Relaxed structures: amorphous Mg0.7Al0.3O0.84N0.21 on 4H-SiC

The learned potential PET-MAD made the insulator by melting and quenching. DFT then relaxed each cell, the stacks only partly.

A cell of the glass alone (Al20Mg47N14O56), relaxed in r2SCAN:
137
Lattice="11.6083 -0.1413 -0.1299 -0.1413 12.009 0.3912 -0.1299 0.3912 11.5127" pbc="T T T"
Mg 10.877 1.61 -0.026
N 11.422 5.785 0.194
O 2.97 5.562 0.306
Al 0.389 11.225 0.359
Mg 2.702 0.988 0.644
Mg 9.94 7.098 0.598
O 8.056 6.358 0.714
Mg 4.954 7.536 0.711
N 4.182 2.584 0.862
O 6.747 8.577 0.94
O 1.93 10.647 1.078
Al 0.031 4.247 1.222
O 1.688 7.819 1.278
O 10.397 2.846 1.515
Mg 8.485 2.254 1.707
O 11.043 11.193 1.697
N 8.05 11.105 1.752
Al 6.599 9.973 2.014
O 5.041 10.844 1.965
Mg 3.04 9.168 2.087
N 9.775 8.394 2.208
Al 9.655 10.231 2.212
Al 5.144 2.99 2.366
Mg 7.662 7.451 2.448
O 6.892 3.201 2.543
Mg 2.719 6.061 2.548
Mg 0.381 8.472 2.637
O 2.201 0.958 2.73
N 4.356 7.604 2.672
N 1.045 4.439 2.757
Mg 2.503 2.987 2.888
Mg 1.141 11.284 2.884
O 4.125 4.29 3.04
N 8.988 1.325 3.517
Mg 10.55 2.743 3.516
O 6.735 9.061 3.526
Mg 11.331 5.547 3.56
O 1.713 9.604 3.61
Al 8.184 11.643 3.582
O 5.017 1.782 3.707
Mg 5.059 5.891 3.715
O 7.004 6.116 3.69
Mg 4.823 11.819 3.684
Mg 7.823 4.404 3.777
O 9.714 4.59 3.926
Al 9.778 8.544 4.115
Al 5.1 8.608 4.077
Mg 7.041 1.76 4.162
O 11.285 7.509 4.156
N 9.598 10.442 4.165
O 6.667 11.769 4.48
O 2.598 6.389 4.555
Mg 10.146 0.218 4.781
Mg 2.039 1.003 4.788
O 4.433 10.158 4.772
Mg 4.522 3.258 5.01
O 0.126 1.488 5.086
O 2.619 2.837 5.072
Mg 1.842 4.646 5.073
O 8.81 7.63 5.277
O 7.467 3.233 5.413
Mg 2.561 9.757 5.391
O 5.12 5.079 5.471
Mg 6.959 6.802 5.539
Mg 1.137 7.254 5.522
O 0.14 5.494 5.643
Mg 9.843 5.878 5.653
O 5.258 7.8 5.675
Mg 6.143 10.579 5.931
Mg 3.796 6.32 6.26
O 2.216 11.437 6.295
Al 8.676 2.822 6.632
O 9.763 1.42 6.753
Al -0.035 1.604 6.839
Mg 6.282 4.299 6.774
O 4.96 2.818 6.915
O 9.519 4.319 7.002
O 2.432 4.94 6.952
N 1.647 8.51 6.997
Mg 8.992 8.511 7.097
Mg 2.862 3.047 7.206
O 7.234 9.492 7.225
Mg 0.027 4.68 7.368
O 9.895 6.793 7.55
O 5.771 12.042 7.544
N 6.979 6.063 7.592
Mg 0.767 10.398 7.6
Mg 5.807 8.1 7.675
Al 5.961 1.696 7.806
O 0.652 2.889 7.77
Mg 3.597 11.456 7.813
O 7.556 2.514 7.967
O 3.073 1.255 8.084
O 10.611 9.272 8.138
Al 8.698 5.615 8.157
O 0.017 12.174 8.215
O 3.872 6.935 8.294
Mg 0.061 7.649 8.342
O 4.421 9.544 8.344
Al 2.81 8.544 8.449
Mg 7.055 10.879 8.592
Mg 10.097 0.53 8.689
Mg 2.452 5.548 8.775
O 0.386 5.675 9.013
O 2.156 10.422 9.078
Mg 5.549 6.102 9.26
O 5.539 1.92 9.513
Al 3.781 2.009 9.535
O 8.807 11.025 9.501
Mg 1.583 12.267 9.559
Mg 8.4 2.968 9.749
N 3.018 3.709 9.692
Al 9.994 9.716 9.723
Mg 1.094 3.003 9.76
N 9.024 4.937 9.814
O 1.714 7.87 9.924
N 6.032 7.902 10.011
Al 5.123 9.45 10.002
Al 10.793 5.19 10.189
O 9.333 1.36 10.279
O 6.085 10.943 10.363
O 3.432 0.66 10.581
O 9.059 8.515 10.574
N 0.741 1.213 10.747
O 5.468 4.923 10.84
O -0.215 10.291 10.841
Mg 1.86 9.649 10.925
O -0.022 3.878 11.054
Al 7.435 8.09 11.112
Mg 5.758 2.914 11.16
Mg 7.941 11.854 11.193
Al 3.709 4.467 11.265
Mg 7.569 5.073 11.333
O 3.89 9.488 11.3
O 7.582 3.091 11.511
Al 1.397 6.989 11.498
Mg 4.514 11.406 11.594

A cell of the glass alone (Al20Mg47N14O56), relaxed in r2SCAN:
137
Lattice="11.6276 0.0402 -0.0382 0.0402 11.7045 -0.0867 -0.0382 -0.0867 11.7411" pbc="T T T"
Mg 1.006 8.652 -0.068
Mg 10.144 2.807 0.029
O 8.859 9.236 0.13
Al 2.969 6.532 0.228
O 0.153 10.493 0.182
Al 9.875 10.705 0.167
O 8.456 0.161 0.4
Mg 2.248 2.524 0.531
O 6.339 2.657 0.473
N 6.177 8.393 0.532
Al 7.436 4.187 0.615
Mg 5.853 6.328 0.577
O 2.906 8.353 0.595
Mg 7.236 10.36 0.795
Mg 9.717 7.724 0.945
Mg 3.88 10.31 0.926
O 2.601 0.322 1.05
O 1.681 5.481 1.031
O 0.396 2.104 1.343
N 5.61 0.097 1.477
Mg 7.693 1.528 1.473
N 8.93 3.502 1.536
Mg 0.721 0.121 1.553
O 11.589 8.308 1.663
Mg 0.074 6.221 1.772
O 3.318 3.291 1.913
O 3.821 6.224 1.899
Mg 5.283 3.385 2.028
N 6.507 5.03 2.025
O 10.294 10.96 2.078
Al 6.838 8.201 2.253
O 8.378 7.379 2.371
Mg 3.746 1.081 2.462
Al 2.616 4.862 2.498
Mg 8.524 5.398 2.663
Mg 3.578 8.106 2.72
Al 11.38 9.698 2.73
O 7.219 9.864 2.774
O 4.102 10.042 2.869
Al 0.632 2.629 3.018
Al 5.689 10.787 2.975
O 10.399 6.05 3.076
O 1.054 10.79 3.22
Al 9.116 2.995 3.33
O 0.994 4.316 3.257
O 8.141 1.506 3.362
Mg 5.208 5.783 3.388
O 5.052 2.129 3.533
O 5.572 7.753 3.48
Mg 9.707 0.381 3.673
O 2.028 1.63 3.71
O 10.734 2.248 3.83
O 3.515 4.876 4.1
Mg 9.547 7.543 4.076
O 10.807 9.076 4.257
Mg 3.536 2.948 4.411
O 2.448 7.659 4.437
Mg 6.556 1.464 4.506
Al 1.649 0.103 4.596
N 8.728 4.232 4.636
Mg 11 4.952 4.555
O 6.163 11.25 4.643
Mg 7.862 10.001 4.725
Mg 0.547 7.86 5.152
Al 5.979 7.832 5.256
N 7.837 7.911 5.344
O 9.221 11.296 5.265
O 3.078 11.267 5.448
Mg 7.648 5.779 5.483
O 5.546 6.049 5.474
Mg 3.392 6.263 5.5
Mg 2.909 9.245 5.563
O 10.628 6.742 5.778
Mg 11.033 10.511 5.833
O 0.499 0.498 5.86
Mg 11.163 2.262 6.047
Mg 4.934 10.874 6.093
O 0.367 4.068 6.171
O 6.935 2.067 6.298
O 3.664 2.67 6.286
Al 8.282 3.335 6.32
N 4.851 8.78 6.364
O 1.151 9.26 6.395
Mg 8.468 0.626 6.934
Mg 2.185 3.862 6.934
Mg 9.202 7.923 6.89
Mg 2.749 0.993 7.059
O 7.499 4.754 7.122
N 9.541 2.342 7.176
Mg 5.494 4.978 7.204
Mg 11.142 5.514 7.245
O 10.206 9.58 7.329
Mg 5.28 2.127 7.386
O 2.898 5.668 7.362
O 4.571 0.286 7.763
Mg 0.236 8.736 7.982
Al 5.103 8.079 8.08
O 1.964 2.458 8.256
O 0.493 6.843 8.321
O 7.842 11.064 8.267
O 5.788 6.457 8.472
O 9.84 5.235 8.655
Al 2.235 6.681 8.73
Al 9.145 9.869 8.741
Mg 7.963 5.868 8.81
O 3.417 8.037 8.772
Mg 9.728 3.294 8.942
N 5.217 3.687 8.853
N 8.817 7.956 8.989
Mg 5.736 11.01 9.085
Mg 2.745 9.809 9.173
O 5.936 9.005 9.332
Mg 3.547 2.955 9.625
Al 1.005 2.313 9.729
Mg 10.411 6.792 9.684
O 0.937 9.372 9.669
Al 5.471 5.283 9.825
N 9.999 10.935 9.989
Mg 8.362 0.525 10.119
N 1.307 0.558 10.126
Mg 6.767 2.89 10.053
O 6.365 0.827 10.207
O 11.226 3.26 10.221
Al 0.154 10.906 10.189
O 8.649 2.458 10.349
O 1.894 6.431 10.45
Mg 7.471 8.293 10.524
N 3.956 10.496 10.592
O 2.029 3.478 10.676
N 7.044 5.064 10.776
Mg 4.627 8.495 10.816
O 4.412 6.179 10.949
Al 2.864 0.208 10.989
Mg 0.694 4.927 11.002
O 3.886 1.672 11.111
O 10.825 6.38 11.57
Al 5.442 1.012 11.672

A cell of the glass alone (Al20Mg47N14O56), relaxed in r2SCAN:
137
Lattice="11.7163 0.1368 -0.0865 0.1368 11.3693 -0.0987 -0.0865 -0.0987 11.8532" pbc="T T T"
O 8.709 5.842 -0.099
Al 4.147 0.24 0.089
O 3.161 5.311 0.173
O 10.723 8.216 0.233
Mg 5.654 8.475 0.211
Mg 2.925 9.288 0.382
O 8.003 0.653 0.453
Al 0.97 0.98 0.487
Mg 6.62 2.13 0.539
O 4.878 3.222 0.576
O 0.178 5.344 0.57
Mg 5.144 5.151 0.751
Mg 10.312 6.411 1.017
O 6.085 6.888 1.137
Al 0.157 9.276 1.066
O 4.934 10.216 1.065
N 2.824 1.194 1.157
Mg 11.472 3.652 1.155
N 1.601 7.967 1.153
O 9.222 3.369 1.255
Mg 9.488 1.422 1.409
Mg 7.239 10.5 1.36
O 11.416 1.612 1.501
Mg 1.796 5.88 1.488
Mg 7.75 5.984 1.604
O 8.883 9.594 1.825
Mg 4.424 2.302 2.305
O 2.643 10.025 2.403
O 11.407 10.028 2.621
O 6.449 2.202 2.658
Al 2.517 0.37 2.81
N 9.432 6.195 2.785
Al 2.533 8.119 2.821
Al 4.776 10.089 2.852
Mg 8.146 3.41 2.988
N 6.766 5.057 3.118
Mg 5.792 6.959 3.099
Al 9.757 10.61 3.053
N 0.105 3.808 3.242
Mg 9.174 8.109 3.167
O 6.521 10.427 3.239
N 4.377 8.342 3.325
O 2.253 6.227 3.351
N 9.255 1.057 3.521
Mg 11.34 1.963 3.464
O 4.121 0.39 3.652
O 3.719 3.363 3.769
Al 10.578 5.116 3.784
Mg 7.066 0.845 3.924
Mg 1.953 4.223 3.904
O 1.262 0.695 3.976
O 7.42 7.566 3.989
Mg 5.581 3.891 4.128
Al 8.035 5.84 4.295
Mg 0.843 10.155 4.324
O 9.298 9.61 4.428
O 9.146 4.248 4.609
O 2.013 8.549 4.593
Mg 7.333 9.334 4.683
O 11.186 6.409 4.892
Mg 1.331 6.746 5.008
Al 3.774 8.54 5.028
Al 4.549 0.504 5.485
Mg 1.576 1.715 5.609
Mg 9.399 1.701 5.652
N 6.306 0.981 5.839
O 4.332 10.062 5.753
Mg 3.687 3.336 5.942
O 1.769 3.81 5.865
O 11.369 1.902 6.038
N 5.546 4.046 6.114
O 7.888 6.002 6.14
O 4.233 7.353 6.233
Mg 9.964 9.778 6.192
O 0.177 10.131 6.159
N 3.337 1.377 6.547
Al 10.952 6.648 6.614
O 7.315 9.246 6.611
Al 6.411 2.605 6.832
Mg 0.019 3.555 6.839
Mg 5.867 5.9 6.765
O 9.215 0.102 6.993
Al 8.767 4.615 7.017
O 1.045 6.928 7.013
O 10.081 8.089 7.171
Mg 5.477 8.867 7.157
Mg 7.198 11.078 7.216
N 8.38 2.729 7.275
N 10.498 5.13 7.441
Mg 3.27 10.867 7.396
Mg 11.534 0.421 7.503
Mg 0.821 8.879 7.489
Mg 8.04 7.617 7.561
Mg 2.948 7.132 7.724
O 6.031 7.304 8.232
Al 9.011 1.218 8.337
O 2.699 9.037 8.276
O 5.142 10.507 8.34
O 1.606 0.327 8.451
Mg 2.398 2.097 8.515
O 5.886 2.617 8.575
O 7.951 5.118 8.629
O 0.797 3.343 8.733
Mg 0.853 5.394 8.73
O 11.607 9.855 8.927
Mg 7.608 3.309 9.121
O 7.545 0.491 9.163
O 2.685 5.962 9.217
Mg 10.313 8.398 9.173
Mg 5.18 0.942 9.299
N 10.548 1.209 9.336
Mg 9.747 5.694 9.442
O 11.435 6.803 9.589
O 8.62 7.533 9.599
Mg 4.249 9.247 9.575
Mg 6.912 6.359 9.747
Mg 1.665 10.365 9.739
Al 11.394 2.77 9.865
O 3.615 2.25 10.008
Al 10.873 10.975 10.165
Mg 5.201 3.427 10.295
O 10.042 3.843 10.363
O 9.34 10.19 10.408
O 5.299 5.392 10.536
Al 3.694 6.151 10.611
Al 7.717 11.03 10.672
O 3.305 10.469 10.768
O 7.248 3.291 11.02
O 4.012 7.884 10.987
O 5.588 0.635 11.216
O 0.803 2.411 11.367
Mg 0.448 6.916 11.395
Mg 8.812 8.587 11.441
O 7.017 9.473 11.377
Al 8.758 3.996 11.56
N 0.476 10.58 11.604
Mg 2.822 2.966 11.663

A cell of the glass alone (Al20Mg47N14O56), relaxed in r2SCAN:
137
Lattice="11.7424 -0.1091 0.1493 -0.1091 11.5542 0.0437 0.1493 0.0437 11.9876" pbc="T T T"
Mg 4.844 3.886 0.121
Mg 2.934 6.635 0.111
Al 0.367 11.497 0.204
Al 9.414 6.154 0.423
Mg 11.225 2.811 0.527
Mg 7.645 8.865 0.595
O 1.115 4.123 0.698
Al 2.364 9.405 0.72
N 3.41 2.739 0.863
O 5.804 9.447 0.977
O 8.078 7.068 1.171
Mg 7.099 0.231 1.287
O 6.137 4.614 1.395
N 10.946 5.987 1.354
O 8.458 10.414 1.505
O 1.498 8.169 1.584
O 7.91 2.026 1.713
Mg 3.825 1.09 1.84
Al 2.476 4 1.796
O 3.173 10.56 1.827
O 3.213 5.681 1.873
N 0.399 11.545 2.042
Al 0.024 7.388 2.198
O 10.68 2.706 2.417
Al 4.903 10.044 2.38
Mg 10.263 10.554 2.395
O 5.48 0.289 2.494
Mg 6.635 3.193 2.741
Mg 4.955 5.377 2.733
Al 9.181 1.887 2.981
Mg 11.121 4.688 3.029
Al 1.827 11.033 3.009
Mg 7.83 6.72 3.098
Mg 2.594 7.189 3.127
Mg 0.529 1.816 3.158
O 1.86 3.572 3.416
O 0.766 6.297 3.36
O 5.977 6.804 3.425
O 10.777 8.395 3.354
O 3.935 8.718 3.397
O 2.772 0.947 3.589
O 6.167 9.76 3.672
O 5.01 3.782 3.796
N 9.393 0.278 3.908
O 9.343 5.665 3.932
O 8.333 3.012 4.164
Al 5.447 8.236 4.173
Mg 8.032 10.126 4.229
Mg 3.429 2.699 4.404
O 1.585 10.096 4.446
Mg 5.56 0.03 4.637
Al 9.972 7.252 4.589
O 8.367 8.094 4.583
Mg 1.552 5.11 4.657
O 0.199 1.164 5.024
O 11.143 3.998 5.014
Al 9.321 4.205 5.094
O 2.918 6.741 5.064
Mg 11.707 9.096 5.223
Mg 3.106 9.057 5.282
O 5.907 1.898 5.422
Al 10.411 0.232 5.532
Mg 7.815 1.416 5.476
Mg 2.075 0.455 5.574
Mg 5.797 4.043 5.609
O 7.132 10.957 5.835
N 11.072 7.154 6.012
O 5.396 8.325 5.953
Mg 0.487 2.808 6.056
Mg 7.254 7.627 6.132
O 6.536 5.845 6.172
N 4.046 11.01 6.246
N 2.632 2.325 6.33
Mg 1.37 7.061 6.386
N 10.385 10.14 6.5
Mg 4.536 6.449 6.59
O 9.296 1.107 6.723
O 1.371 4.976 6.666
Mg 4.614 1.444 6.84
O 4.322 4.509 6.789
N 9.053 4.298 6.871
Mg 10.947 5.239 6.867
N 2.009 8.811 6.997
Mg 5.737 10.095 6.974
Al 2.779 3.904 7.25
Mg 8.512 10.844 7.274
Mg 10.134 8.186 7.51
Al 2.864 10.349 7.504
Mg 7.769 5.614 7.646
O 1.513 11.496 7.599
Mg 0.277 10.04 7.708
Mg 9.67 2.611 7.936
O 8.155 7.815 7.953
O 11.661 2.535 8.089
Mg 1.695 1.669 8.405
O 5.717 1.695 8.47
O 4.006 6.791 8.637
O 7.02 10.293 8.579
O 11.012 5.475 8.804
Mg 2.393 8.152 8.978
Mg 6.836 3.327 9.105
N 2.531 3.599 9.13
Mg 0.473 4.07 9.148
N 11.514 8.47 9.085
O 3.297 9.887 9.133
O 6.639 5.317 9.183
Al 7.53 8.765 9.423
O 8.686 2.981 9.622
Mg 4.363 2.479 9.652
Mg 3.007 5.416 9.713
Al 5.42 6.482 9.712
Mg 6.464 0.309 9.832
Al 11.59 6.824 9.788
O 3.002 1.137 9.964
Mg 9.596 4.661 10.098
Al 3.253 11.06 10.399
N 6.27 7.922 10.497
N 1.45 6.445 10.6
Mg 10.506 8.937 10.742
O 8.606 9.396 10.703
O 5.954 2.941 10.808
O 10.203 6.928 10.943
O 4.934 10.869 10.904
O 11.231 4.124 11.051
O 4.511 5.643 11.073
O 7.712 0.682 11.334
Mg 2.218 2.519 11.301
O 0.532 1.566 11.447
Al 5.224 9.168 11.381
O 1.931 10.611 11.537
Mg 7.842 2.703 11.553
Mg 9.094 11.08 11.614
O 8.587 4.845 11.77
Al 0.418 5.46 11.823
O 3.657 8.498 11.81
O 10.887 10.446 11.91
Mg 6.952 5.921 12.04

A cell of the glass alone (Al20Mg47N14O56), relaxed in r2SCAN:
137
Lattice="11.8917 0.2792 -0.219 0.2792 11.9874 0.1304 -0.219 0.1304 11.5558" pbc="T T T"
Al 0.879 4.768 0.098
Al 1.828 1.192 0.171
N 1.123 2.935 0.156
Al 6.791 1.777 0.448
O 0.621 8.549 0.389
O 7.489 10.102 0.42
Mg 11.674 10.801 0.369
O 0.447 0.227 0.691
Mg 11.3 2.242 0.685
O 4.582 5.928 0.676
O 3.41 9.701 0.659
Mg 4.218 2.072 0.801
Mg 10.642 7.737 0.783
Mg 9.063 11.577 0.9
Al 6.072 6.758 1
Mg 5.522 9.706 0.969
O 5.569 0.673 1.096
O 7.2 5.436 1.25
O 8.722 7.801 1.439
Al 2.049 8.881 1.417
Al 9.047 2.918 1.56
O 9.787 1.285 1.701
O 10.286 10.12 1.725
O 1.439 5.06 1.849
O 2.661 0.988 1.859
O 7.414 2.448 1.977
Mg 6.08 3.904 1.953
Mg 1.922 3.068 2.117
Mg 3.439 5.387 2.081
Mg 3.335 11.043 2.141
O 5.861 8.041 2.157
Mg 8.798 6.039 2.31
O 2.698 7.524 2.328
N 3.968 3.363 2.638
O 9.548 4.248 2.599
Mg 8.47 9.473 2.57
O 1.502 10.123 2.595
O 11.062 6.839 2.718
Mg 11.419 4.615 2.765
N 5.122 10.575 2.848
Al 6.272 11.963 2.756
Mg 0.695 0.424 2.89
O 0.216 2.442 2.852
Mg 1.064 6.642 2.936
O 7.992 11.449 2.888
Mg 11.52 10.17 3.21
Mg 9.326 0.506 3.426
Mg 3.736 1.492 3.636
Al 5.66 9.045 3.612
O 4.16 5.827 3.871
Al 3.336 7.334 4.034
O 11.444 11.952 3.97
O 5.637 0.915 4.117
O 6.343 3.981 4.096
Al 4.587 4.181 4.235
O 8.886 6.635 4.254
O 7.294 9.197 4.322
Al 10.516 7.386 4.362
O 2.001 1.07 4.489
Mg 0.576 2.39 4.822
O 0.406 4.355 4.816
N 1.74 7.102 4.815
O 4.491 8.401 4.793
Mg 6.908 2.214 4.863
N 10.905 9.112 4.902
Mg 7.699 5.096 4.957
Mg 7.39 11.122 5.003
N 8.615 0.413 5.445
Mg 7.947 7.785 5.504
Al 0.956 5.779 5.701
Mg 1.074 8.78 5.698
Mg 10.824 11.141 5.689
O 3.934 3.612 5.793
O 11.146 6.528 5.852
O 8.85 3.902 5.978
Mg 10.662 4.578 6.041
O 6.738 6.355 6.064
Mg 2.305 11.97 6.148
Mg 9.454 2.013 6.18
O 11.313 2.581 6.192
Mg 5.162 7.454 6.361
O 0.946 10.68 6.488
O 6.686 2.362 6.844
O 6.58 10.789 6.786
Mg 4.693 2.041 7.09
Mg 10.763 8.357 7.051
O 3.427 0.429 7.221
Al 3.426 4.527 7.232
O 8.736 8.412 7.205
O 1.672 5.28 7.287
Mg 7.278 0.476 7.411
O 4.253 6.062 7.523
O 1.407 8.332 7.597
Al 7.411 9.502 7.734
Mg 8.036 3.637 7.789
Al 11.28 2.639 7.977
Mg 6.521 6.18 8.02
N 6.108 8.25 8.072
Al 0.883 9.973 8.143
Mg 5.058 11.203 8.059
Mg 2.705 7.112 8.21
O 9.539 2.123 8.262
O 11.147 4.385 8.301
O 3.708 3.298 8.44
N 11.092 9.943 8.447
O 11.082 6.998 8.547
Al 0.4 5.443 8.719
O 5.698 0.755 8.762
O 0.864 1.82 8.813
Mg 2.325 0.591 8.932
Mg 9.048 7.189 8.907
O 8.079 10.747 8.876
N 8.022 5.314 9.107
O 2.079 10.72 9.148
Al 9.695 10.317 9.553
Al 5.369 8.464 9.663
Mg 4.765 2.221 9.793
Mg 2.011 3.157 9.837
O 3.677 7.871 9.8
Mg 11.472 8.349 9.895
O 5.104 10.21 9.967
Mg 9.908 4.766 10.112
N 1.647 5.382 10.073
Mg 9.149 1.534 10.183
Mg 3.181 9.794 10.322
Mg 6.736 11.462 10.321
N 9.412 8.622 10.411
N 3.044 1.45 10.63
Mg 3.394 6.13 10.658
O 10.061 11.604 10.725
Mg 7.267 4.489 10.931
O 7.53 0.861 11.034
O 6.322 7.86 11.078
N 5.615 3.275 11.318
N 9.24 3.306 11.321
O 11.002 6.045 11.324
Al 7.948 8.671 11.483

A cell of the glass alone (Al20Mg47N14O56), relaxed in r2SCAN:
137
Lattice="11.8711 0.3877 -0.0468 0.3877 12.1102 -0.0788 -0.0468 -0.0788 11.2382" pbc="T T T"
O 2.654 7.062 0.073
Mg 0.818 8.036 0.135
Mg 9.791 2.142 0.275
N 6.144 8.494 0.291
O 9.026 9.891 0.257
O 11.659 1.586 0.621
Mg 10.15 5.629 0.572
Mg 7.902 4.339 0.745
Mg 8.135 8.171 0.741
Mg 0.842 2.828 0.87
Mg 2.701 10.503 0.909
O 4.625 11.335 0.903
O 5.994 4.82 0.958
Mg 6.454 1.501 1.248
O 0.151 4.728 1.171
Mg 4.356 3.321 1.319
Al 5.336 9.742 1.352
O 7.92 11.9 1.59
O 3.731 9.008 1.737
Mg 12.086 12.051 1.656
N 8.213 2.495 1.81
Mg 3.348 0.788 2.024
O 2.491 2.659 2.025
O 0.804 7.505 2.039
Mg 2.861 7.305 2.111
O 9.056 5.173 2.199
Mg 9.118 10.133 2.246
O 2.141 11.731 2.359
Al 0.639 5.811 2.469
O 11.117 10.185 2.502
O 5.096 1.453 2.641
Al 8.424 0.946 2.825
O 2.337 5.551 2.786
Mg 5.81 5.322 2.899
N 8.518 8.202 2.852
O 6.028 9.852 3.016
N 10.198 0.55 3.091
Al 8.734 3.713 3.122
Al 2.707 3.921 3.296
O 4.454 4.015 3.284
Mg 0.653 8.831 3.436
Mg 9.467 6.495 3.524
Al 6.806 8.29 3.525
Mg 6.147 11.898 3.459
O 5.46 7.116 3.671
O 11.432 6.066 3.842
Mg 4.213 9.507 3.942
O 7.189 4.3 4.049
Al 10.784 11.095 3.994
O 7.254 1.019 4.22
Mg 5.67 2.635 4.181
N 10.166 3.392 4.194
Al 10.776 1.703 4.3
O 2.409 8.889 4.269
O 9.081 10.788 4.321
Mg 2.375 11.897 4.271
O 4.382 11.586 4.373
O 1.497 3.711 4.579
Al 11.562 4.486 4.675
Mg 9 8.96 4.776
O 0.542 0.952 4.972
N 11.954 10.387 5.249
O 7.176 8.487 5.277
O 8.947 6.193 5.476
Al 7.639 4.997 5.627
Mg 4.951 7.069 5.671
Mg 8.533 12.197 5.668
Al 1.885 9.56 5.845
O 9.963 1.176 5.87
O 4.656 2.758 5.857
Mg 1.15 2.457 5.993
N 4.633 9.29 6.126
Al 4.506 11.247 6.14
O 2.552 11.232 6.197
Mg 12.13 12.19 6.345
Al 9.824 2.917 6.453
N 11.358 3.999 6.522
O 9.583 8.539 6.503
O 6.533 11.23 6.479
O 8.236 3.69 6.57
O 6.613 6.096 6.592
Al 6.405 9.436 6.567
Mg 3.356 3.979 6.84
Mg 10.454 5.811 6.814
O 3.739 5.934 6.809
Al 8.129 7.408 6.939
Mg 11.5 8.926 6.853
Al 4.942 1.975 7.383
N 1.742 8.707 7.447
O 4.127 0.395 7.516
O 11.752 7.011 7.537
O 2.06 2.443 7.616
Mg 1.863 6.628 7.586
O 8.869 11.654 7.614
O 6.574 1.557 7.891
Mg 3.668 8.968 7.872
N 7.239 8.705 8.001
Mg 9.048 9.733 8.033
Mg 2.221 0.441 8.083
Mg 5.426 5.431 8.085
Al 7.169 11.941 8.113
O 9.745 2.443 8.257
Mg 7.815 2.954 8.325
O 9.266 6.543 8.25
Mg 11.771 2.855 8.428
O 4.462 3.387 8.422
N 0.134 0.007 8.467
Mg 9.913 0.523 8.677
Al 10.724 7.539 8.928
N 10.833 9.37 8.917
Mg 0.856 9.949 8.942
O 2.007 5.415 9.095
O 6.893 4.449 9.268
O 4.247 9.561 9.547
Mg 2.646 2.814 9.562
Mg 8.604 5.314 9.569
Mg 6.262 9.422 9.658
O 4.755 6.349 9.753
N 6.832 11.413 9.836
O 2.653 0.774 10.049
O 0.74 3.04 10.128
Mg 5.351 3.611 10.193
Mg 0.575 4.94 10.345
Al 3.22 5.659 10.294
Mg 0.752 0.254 10.441
Mg 4.52 0.111 10.454
O 11.228 6.865 10.491
O 9.682 12.285 10.529
Mg 10.696 10.399 10.677
O 9.431 3.945 10.78
Mg 4.15 8.112 10.783
O 3.483 4.078 10.951
Mg 6.268 6.374 11.043
Al 8.206 11.376 11.041
N 0.884 10.169 11.107
O 5.192 1.953 11.151
O 8.245 6.337 11.165
